Relaxed structures from a DFT study of the aqueous equilibrium [MoO(O2)2(OH)(H2O)]⁻ + H2O2 ⇌ [MoO(HO2)(O2)2(H2O)]⁻ + H2O; ligand, in any protonation state: peroxide

They can include metastable forms and fragments. Learned potentials proposed many of the starting structures.

A dissolved species (1 H, 1 Mo and 7 O atoms, charge -1, singlet), relaxed in B3LYP-D4 in a continuum of water:
9
pbc="F F F"
Mo -0.064 0.542 -0.4
O -1.58 1.468 -1.184
O -1.627 0.042 -1.45
O 0.509 0.671 1.449
O 0.006 1.944 0.95
O -0.145 -1.423 -0.094
O 0.996 -1.925 0.623
O 1.266 0.745 -1.412
H 0.638 -2.064 1.519

A dissolved species (3 H, 1 Mo and 8 O atoms, charge -1, singlet), relaxed in B3LYP-D4 in a continuum of water:
12
pbc="F F F"
Mo 0.51 0.03 -0.834
O 2.038 -0.728 0.129
O 2.319 0.596 -0.394
O -0.041 1.883 -1.101
O -1.178 1.013 -0.83
O -1.741 -1.717 -0.417
O -0.412 -1.486 0.087
O 0.285 0.934 1.544
O 0.636 -0.573 -2.404
H -0.645 1.134 1.734
H 0.53 0.259 2.197
H -2.301 -1.344 0.289

A dissolved species (3 H, 1 Mo and 8 O atoms, charge -1, singlet), relaxed in B3LYP-D4 in a continuum of water:
12
pbc="F F F"
Mo -0.802 -0.458 -0.562
O -1.901 -0.707 1.025
O -0.837 -1.696 0.937
O -1.355 1.415 -0.602
O -0.087 1.23 -1.289
O 1.35 1.872 0.898
O 0.686 0.701 1.409
O 1.007 -1.112 -0.923
O -1.697 -1.176 -1.795
H 1.03 1.859 -0.04
H 1.415 0.057 1.482
H 1.191 -1.985 -0.539

A dissolved species (3 H, 1 Mo and 8 O atoms, charge -1, singlet), relaxed in B3LYP-D4 in a continuum of water:
12
pbc="F F F"
Mo 0.402 -0.7 0.683
O 1.87 0.563 0.861
O 0.873 0.759 1.898
O 0.862 -0.929 -1.213
O -0.508 -1.33 -0.933
O 0.169 1.598 -1.889
O -0.424 1.523 -0.579
O -1.373 -0.454 1.462
O 0.979 -2.106 1.409
H 0.576 0.698 -1.951
H -1.366 1.365 -0.778
H -2.061 -0.988 1.031

A dissolved species (3 H, 1 Mo and 8 O atoms, charge -1, singlet), relaxed in B3LYP-D4 in a continuum of water:
12
pbc="F F F"
Mo 0.066 -0.263 -0.553
O -1.024 -1.427 0.646
O 0.3 -1.937 0.381
O 0.011 -0.253 -2.489
O -0.937 -1.192 -1.923
O 1.436 1.157 -0.843
O 1.998 -0.156 -0.638
O 0.654 0.41 1.618
O -1.19 1.176 -0.285
H 0.751 1.376 1.665
H -0.066 0.194 2.235
H -1.999 0.917 0.187

A dissolved species (5 H, 1 Mo and 9 O atoms, charge -1, singlet), relaxed in B3LYP-D4 in a continuum of water:
15
pbc="F F F"
Mo 0.159 -0.651 0.615
O 0.855 0.665 1.982
O -0.079 1.47 2.724
O -0.946 -1.195 -1.023
O -0.293 -1.128 -2.307
O 1.52 -1.654 -0.367
O 2.089 -0.991 0.757
O 1 0.944 -1.015
O -0.501 -1.831 1.63
O -1.281 0.696 0.662
H -0.847 1.51 2.1
H -0.993 -0.73 -2.856
H 0.743 0.517 -1.857
H 0.497 1.774 -0.987
H -1.924 0.604 -0.058

A dissolved species (3 H, 1 Mo and 8 O atoms, charge -1, singlet), relaxed in B3LYP-D4 in a continuum of water:
12
pbc="F F F"
Mo 0.703 0.735 -0.028
O 0.508 -0.145 1.752
O -0.808 -0.311 2.291
O 0.378 1.133 -1.947
O 0.44 0.007 -2.837
O -0.736 -0.589 -0.576
O -0.787 -1.89 0.03
O 2.388 0.429 -0.038
O 0.33 2.348 0.416
H -1.156 0.598 2.373
H -0.138 -0.637 -2.36
H -1.122 -1.678 0.926

A dissolved species (3 H, 1 Mo and 8 O atoms, charge -1, singlet), relaxed in B3LYP-D4 in a continuum of water:
12
pbc="F F F"
Mo 0.684 0.447 0.013
O -0.479 -0.885 -2.367
O -0.223 0.393 -1.769
O -0.712 -0.902 0.528
O -2.004 -0.908 -0.101
O 0.104 0.587 2.86
O 1.113 0.16 1.937
O 2.235 -0.107 -0.468
O 0.541 2.158 0.031
H 0.4 -1.304 -2.439
H -1.786 -1.2 -1.011
H 0.126 1.561 2.787

A dissolved species (3 H, 1 Mo and 8 O atoms, charge -1, singlet), relaxed in B3LYP-D4 in a continuum of water:
12
pbc="F F F"
Mo 0.49 -0.107 -0.651
O -0.161 0.399 1.179
O -1.43 -0.07 1.664
O -1.459 -0.165 -1.097
O -2.278 0.95 -0.722
O 2.209 0.043 0.345
O 2.403 -0.888 1.414
O 0.684 -1.693 -1.28
O 0.966 1.129 -1.741
H -2.059 0.428 1.1
H -1.871 1.719 -1.167
H 2.507 -1.745 0.956

A dissolved species (1 H, 1 Mo and 7 O atoms, charge -1, singlet), relaxed in B3LYP-D4 in a continuum of water:
9
pbc="F F F"
Mo 0.308 0.479 0.243
O 0.826 0.077 -1.581
O 1.498 1.269 -1.081
O -1.094 1.408 1.225
O 0.056 2.258 0.98
O -1.263 -0.697 -0.088
O -0.956 -1.881 -0.844
O 1.263 -0.412 1.306
H -0.638 -2.501 -0.16

A dissolved species (1 H, 1 Mo and 7 O atoms, charge -1, singlet), relaxed in B3LYP-D4 in a continuum of water:
9
pbc="F F F"
Mo -0.178 -0.218 -0.55
O -0.032 1.143 -1.937
O 0.467 1.608 -0.649
O -1.789 -1.205 -0.079
O -1.714 -0.927 -1.502
O -0.263 0.06 1.42
O 0.873 0.765 1.952
O 1.113 -1.28 -0.747
H 1.524 0.052 2.092

A dissolved species (1 H, 1 Mo and 7 O atoms, charge -1, singlet), relaxed in B3LYP-D4 in a continuum of water:
9
pbc="F F F"
Mo 0.069 0.582 0.426
O 0.755 2.052 -0.659
O -0.427 1.435 -1.239
O 1.909 0.263 0.987
O 1.113 -0.954 0.965
O -1.301 -0.78 -0.095
O -0.876 -1.52 -1.252
O -0.77 1.24 1.728
H -0.473 -2.318 -0.86

A dissolved species (3 H, 1 Mo and 8 O atoms, charge -1, singlet), relaxed in B3LYP-D4 in a continuum of water:
12
pbc="F F F"
Mo -0.08 0.569 -0.014
O -0.882 2.304 -0.557
O -1.783 2.074 -1.657
O 1.164 0.518 1.46
O 0.705 1.876 1.269
O 0.737 -1.841 0.24
O 0.455 -2.458 1.505
O -1.562 -0.251 0.304
O 0.645 0.216 -1.542
H -1.204 2.176 -2.437
H 0.093 -3.321 1.231
H 1.713 -1.863 0.198

A dissolved species (5 H, 1 Mo and 9 O atoms, charge -1, singlet), relaxed in B3LYP-D4 in a continuum of water:
15
pbc="F F F"
Mo -0.636 -0.808 0.839
O -1.411 1.296 -1.142
O -1.141 1.096 0.251
O 0.532 0.394 1.949
O 0.986 1.684 1.545
O 1.404 -0.136 -0.839
O 1.26 1.033 -1.665
O -1.824 -1.208 1.999
O 0.612 -2.253 1.068
O -1.316 -1.246 -0.7
H -1.676 0.385 -1.426
H 0.292 1.915 0.877
H 1.423 -0.86 -1.492
H 0.287 1.216 -1.607
H 1.206 -2.509 0.343

A dissolved species with 12 outer waters (27 H, 1 Mo and 20 O atoms, charge -1, singlet), relaxed in B3LYP-D4 in a continuum of water:
48
pbc="F F F"
Mo 0.823 0.358 -0.881
O 2.647 0.124 -0.178
O 2.498 1.336 -0.962
O -0.15 1.934 -1.477
O -1.046 0.988 -0.839
O -0.998 -1.355 0.626
O 0.387 -1.003 0.521
O 0.694 1.706 1.248
O 0.839 -0.595 -2.266
H -0.008 1.274 1.785
H 1.522 1.573 1.768
H -1.313 -0.749 1.355
O -0.451 4.175 1.11
H -0.262 4.692 1.907
H 0.076 3.341 1.201
O -1.698 -2.835 -3.197
H -2.458 -3.376 -3.459
H -1.414 -3.202 -2.325
O -1.533 0.523 2.438
H -1.784 0.418 3.368
H -2.109 1.235 2.057
O -2.684 2.46 0.92
H -2.052 3.195 1.077
H -2.245 1.954 0.205
O 2.025 -3.888 -0.681
H 1.046 -3.845 -0.682
H 2.28 -3.823 0.266
O 2.849 -3.709 2.008
H 2.391 -2.935 2.415
H 2.545 -4.475 2.517
O 3.05 0.924 2.484
H 2.608 0.13 2.857
H 3.208 0.653 1.557
O 1.584 -1.425 2.912
H 0.905 -1.52 3.596
H 1.092 -1.24 2.072
O -0.817 -3.721 -0.735
H -1.017 -2.972 -0.131
H -1.277 -4.488 -0.362
O 0.307 5.358 -1.293
H 0.448 6.299 -1.113
H 0.046 4.974 -0.424
O -2.434 -0.171 -2.993
H -1.99 0.19 -2.197
H -2.178 -1.124 -3.023
O -0.923 0.94 -5.013
H -1.533 1.152 -5.735
H -1.495 0.547 -4.308

A dissolved species with 12 outer waters (27 H, 1 Mo and 20 O atoms, charge -1, singlet), relaxed in B3LYP-D4 in a continuum of water:
48
pbc="F F F"
Mo 1.038 0.739 -0.536
O 2.505 -0.261 0.304
O 2.895 1.083 -0.06
O 0.664 2.647 -0.618
O -0.557 1.875 -0.468
O -1.211 -1.018 -0.748
O -0.057 -0.82 0.081
O 0.772 1.231 1.814
O 1.146 0.314 -2.173
H -0.192 1.276 2.055
H 1.15 0.517 2.391
H -1.972 -0.734 -0.159
O 1.561 -2.502 -3.007
H 0.774 -2.914 -2.579
H 1.421 -1.547 -2.888
O -1.045 -0.089 -4.066
H -1.416 -0.952 -3.824
H -0.247 -0.01 -3.51
O 0.933 -2.788 1.675
H 0.498 -2.166 1.045
H 0.218 -3.349 2.011
O -3.232 -0.135 0.709
H -3.777 0.37 0.04
H -3.821 -0.806 1.087
O 1.709 3.615 2.824
H 1.584 3.565 3.783
H 1.331 2.771 2.475
O -2.302 1.963 -2.627
H -1.651 1.992 -1.891
H -1.968 1.235 -3.198
O 3.646 -2.429 -1.13
H 2.945 -2.559 -1.808
H 3.324 -1.658 -0.622
O -4.496 1.285 -1.183
H -3.734 1.513 -1.781
H -5.098 0.753 -1.725
O -1.833 1.422 2.493
H -2.01 1.085 3.384
H -2.378 0.859 1.892
O 1.749 -0.775 3.364
H 1.285 -0.839 4.212
H 1.457 -1.568 2.848
O -0.665 -3.532 -1.708
H -0.99 -2.677 -1.341
H -1.364 -3.832 -2.308
O 4.198 2.677 1.906
H 3.801 2.074 1.248
H 3.412 3.097 2.317

A dissolved species with 12 outer waters (25 H, 1 Mo and 19 O atoms, charge -1, singlet), relaxed in B3LYP-D4 in a continuum of water:
45
pbc="F F F"
Mo -2.076 -0.993 -0.195
O -3.837 -0.214 -0.412
O -3.922 -1.547 0.148
O -0.332 -0.181 0.268
O -1.245 0.773 -0.333
O -1.714 -2.571 0.991
O -0.339 -2.841 1.292
O -1.748 -1.65 -1.708
H -0.171 -2.255 2.085
O 1.556 -0.856 -1.62
H 1.553 -1.833 -1.481
H 0.918 -0.532 -0.945
O 3.05 1.727 -4.347
H 3.639 1.4 -5.044
H 3.402 1.341 -3.502
O 1.215 1.14 2.245
H 0.841 0.709 1.45
H 0.914 0.533 2.948
O 3.771 0.678 -1.944
H 3.017 0.058 -1.769
H 4.566 0.125 -1.931
O -3.177 2.426 2.578
H -3.187 2.632 3.524
H -2.304 2.759 2.246
O -2.449 -0.142 2.118
H -2.787 0.775 2.292
H -3.049 -0.765 2.578
O 2.933 4.494 -4.204
H 3.014 3.512 -4.252
H 3.803 4.796 -3.903
O -0.188 -1.09 3.339
H -1.007 -0.652 2.998
H -0.43 -1.452 4.205
O -0.789 2.985 1.391
H -0.074 2.521 1.878
H -1.012 2.341 0.687
O 1.202 -3.5 -0.946
H 0.687 -3.287 -0.136
H 1.972 -3.995 -0.629
O -3.445 -2.562 3.156
H -2.972 -2.745 3.982
H -2.79 -2.745 2.445
O 0.654 0.184 -4.057
H 0.916 -0.244 -3.211
H 1.427 0.743 -4.275

A dissolved species with 12 outer waters (25 H, 1 Mo and 19 O atoms, charge -1, singlet), relaxed in B3LYP-D4 in a continuum of water:
45
pbc="F F F"
Mo -0.877 1.374 1.822
O -2.471 2.399 2.217
O -2.791 1.032 1.858
O 0.634 1.169 3.025
O 0.091 2.519 3.071
O -0.923 -0.604 1.746
O 0.33 -0.981 1.16
O -0.376 1.798 0.264
H 0.889 -1.394 1.881
O -3.094 2.196 -2.646
H -2.474 2.847 -2.233
H -2.62 1.857 -3.421
O 2.339 -2.051 2.475
H 2.821 -1.223 2.253
H 2.48 -2.654 1.709
O 2.407 -3.768 0.254
H 3.177 -3.667 -0.327
H 1.644 -3.487 -0.293
O 0.192 -2.527 -1.055
H 0.154 -1.964 -0.245
H -0.723 -2.479 -1.423
O -2.428 -2.191 -1.842
H -2.753 -1.336 -1.468
H -2.598 -2.126 -2.794
O 2.349 1.107 -0.709
H 2.265 0.317 -1.297
H 1.432 1.355 -0.494
O -3.474 0.174 -0.848
H -3.256 0.525 0.037
H -3.322 0.92 -1.482
O 5.354 2.078 2.592
H 6.053 1.437 2.786
H 4.575 1.527 2.332
O -1.414 3.926 -1.323
H -0.71 4.296 -1.878
H -0.962 3.28 -0.746
O 3.162 0.579 1.864
H 2.945 0.715 0.907
H 2.355 0.894 2.322
O -5.961 -1.011 -1.068
H -5.08 -0.575 -0.98
H -5.755 -1.917 -1.342
O 2.104 -1.087 -2.369
H 1.403 -1.648 -1.948
H 2.906 -1.631 -2.344
